Relaxed structures: Hg0.4375Zn0.5625Te/Cd0.875Mg0.125Se0.375Te0.625 on CdTe(110)

Each layer is strained to the substrate's lattice, and an alloy is one quasirandom cell.

Bulk Cd0.875Mg0.125Se0.375Te0.625, strained in its (110) plane (14 Cd, 2 Mg, 6 Se and 10 Te atoms), relaxed in r2SCAN+rVV10:
32
Lattice="9.232 0 0 0 13.056 0 0 0 8.7733" pbc="T T T"
Cd 0.012 0.163 1.101
Se 2.27 4.84 1.136
Te 6.955 4.864 1.134
Cd 4.511 6.349 1.107
Te 2.277 11.512 1.133
Te 6.958 11.507 1.13
Cd 4.61 0.063 1.192
Cd 0.098 6.459 1.193
Se 0.034 1.69 3.327
Se 4.576 1.694 3.328
Cd 6.922 3.056 3.299
Cd 2.298 3.221 3.298
Se 0.029 8.13 3.294
Te 4.59 8.148 3.293
Cd 2.2 9.714 3.315
Cd 7.035 9.674 3.31
Mg 4.609 0.063 5.344
Cd 0.099 6.46 5.392
Te 2.264 11.58 5.443
Te 6.965 11.563 5.446
Mg 0.005 0.215 5.482
Se 2.27 4.851 5.452
Te 6.955 4.878 5.452
Cd 4.51 6.35 5.476
Se 0.048 1.688 7.644
Te 4.581 1.693 7.642
Cd 2.314 9.829 7.65
Cd 7.029 3.153 7.676
Cd 2.217 3.323 7.678
Te 0.032 8.141 7.677
Te 4.589 8.133 7.676
Cd 6.924 9.779 7.655

A superlattice of the two layers (28 Cd, 14 Hg, 4 Mg, 12 Se, 52 Te and 18 Zn atoms), relaxed in r2SCAN:
128
Lattice="9.232 0 0 0 13.056 0 0 0 34.8067" pbc="T T T"
Hg 4.638 0.041 1.046
Hg 9.219 0.063 1.013
Te 2.405 4.942 1.025
Zn 4.633 6.449 1.138
Hg 9.198 6.443 1.092
Te 6.934 11.426 1.06
Te 2.306 11.481 1.099
Te 6.821 4.858 1.205
Te 9.109 1.746 3.315
Hg 2.323 3.264 3.331
Te 4.62 8.028 3.303
Te 4.735 1.709 3.357
Zn 6.901 3.309 3.369
Te 0 8.115 3.385
Hg 2.331 9.761 3.367
Hg 6.908 9.773 3.377
Zn 9.202 0.122 5.447
Te 2.31 11.742 5.433
Zn 4.642 0.092 5.466
Te 6.924 4.973 5.461
Te 2.303 5.09 5.539
Zn 4.647 6.495 5.472
Zn 9.198 6.501 5.479
Te 6.913 11.624 5.555
Te 4.61 1.838 7.485
Te 0.001 1.872 7.484
Zn 2.329 3.34 7.545
Zn 6.901 3.308 7.547
Te 9.109 8.232 7.494
Hg 2.327 9.746 7.507
Zn 6.901 9.798 7.526
Te 4.733 8.142 7.569
Hg 4.648 0.058 9.713
Hg 9.194 0.063 9.694
Te 6.81 4.826 9.742
Te 2.414 4.934 9.675
Hg 9.193 6.439 9.719
Zn 4.645 6.471 9.681
Te 6.92 11.376 9.659
Te 2.306 11.496 9.743
Zn 6.899 3.31 11.949
Te 4.616 8.009 11.871
Te 4.734 1.719 12.028
Te 9.106 1.753 11.997
Hg 2.318 3.286 12.022
Te 0.004 8.098 12.031
Hg 2.336 9.754 11.982
Hg 6.902 9.76 11.998
Te 6.923 4.971 14.041
Te 2.309 11.761 14.037
Zn 4.641 0.113 14.145
Zn 9.205 0.133 14.118
Zn 4.648 6.5 14.051
Zn 9.198 6.502 14.137
Te 2.307 5.089 14.247
Te 6.92 11.628 14.171
Zn 6.918 3.288 16.112
Te 4.726 8.215 16.083
Hg 2.311 9.778 16.086
Te 0.007 1.844 16.177
Te 4.601 1.843 16.191
Te 9.123 8.219 16.167
Zn 6.925 9.83 16.155
Zn 2.306 3.362 16.283
Se 2.288 4.789 18.334
Te 6.933 4.789 18.279
Cd 4.522 6.346 18.265
Te 6.934 11.39 18.308
Cd 4.627 0.038 18.412
Cd 9.212 0.075 18.422
Cd 0.082 6.407 18.378
Te 2.288 11.48 18.379
Cd 6.921 3.02 20.496
Cd 2.297 3.176 20.514
Se 0.032 8.067 20.499
Te 4.579 8.083 20.5
Cd 7.027 9.606 20.521
Cd 2.199 9.667 20.543
Se 0.026 1.646 20.611
Se 4.58 1.649 20.561
Mg 4.608 0.022 22.565
Cd 0.098 6.416 22.609
Te 6.962 11.517 22.641
Mg 0.008 0.156 22.737
Se 2.267 4.804 22.665
Te 6.953 4.836 22.655
Cd 4.505 6.305 22.698
Te 2.269 11.534 22.675
Te 4.586 1.648 24.848
Se 0.044 1.64 24.877
Cd 7.03 3.119 24.89
Cd 2.218 3.269 24.884
Te 0.03 8.102 24.883
Te 4.591 8.08 24.906
Cd 6.918 9.737 24.854
Cd 2.32 9.782 24.881
Cd 0.01 0.107 27.099
Se 2.274 4.803 27.101
Te 6.956 4.814 27.139
Cd 4.517 6.316 27.132
Te 2.282 11.463 27.14
Te 6.958 11.452 27.11
Cd 4.616 0.014 27.163
Cd 0.096 6.414 27.165
Cd 2.3 3.166 29.245
Se 0.039 1.632 29.322
Se 4.582 1.646 29.294
Cd 6.931 3.012 29.317
Se 0.035 8.089 29.262
Te 4.595 8.1 29.335
Cd 7.042 9.628 29.297
Cd 2.205 9.673 29.33
Mg 4.612 0.001 31.283
Se 2.279 4.815 31.373
Cd 0.105 6.409 31.35
Te 6.965 11.519 31.426
Mg 0.013 0.154 31.468
Te 6.964 4.834 31.479
Cd 4.518 6.306 31.526
Te 2.277 11.517 31.478
Te 4.607 1.654 33.537
Se 0.028 1.668 33.588
Cd 2.228 3.24 33.559
Te 0.022 8.12 33.607
Cd 6.903 9.714 33.616
Cd 7.024 3.151 33.741
Cd 2.349 9.746 33.691
Te 4.617 8.017 33.799
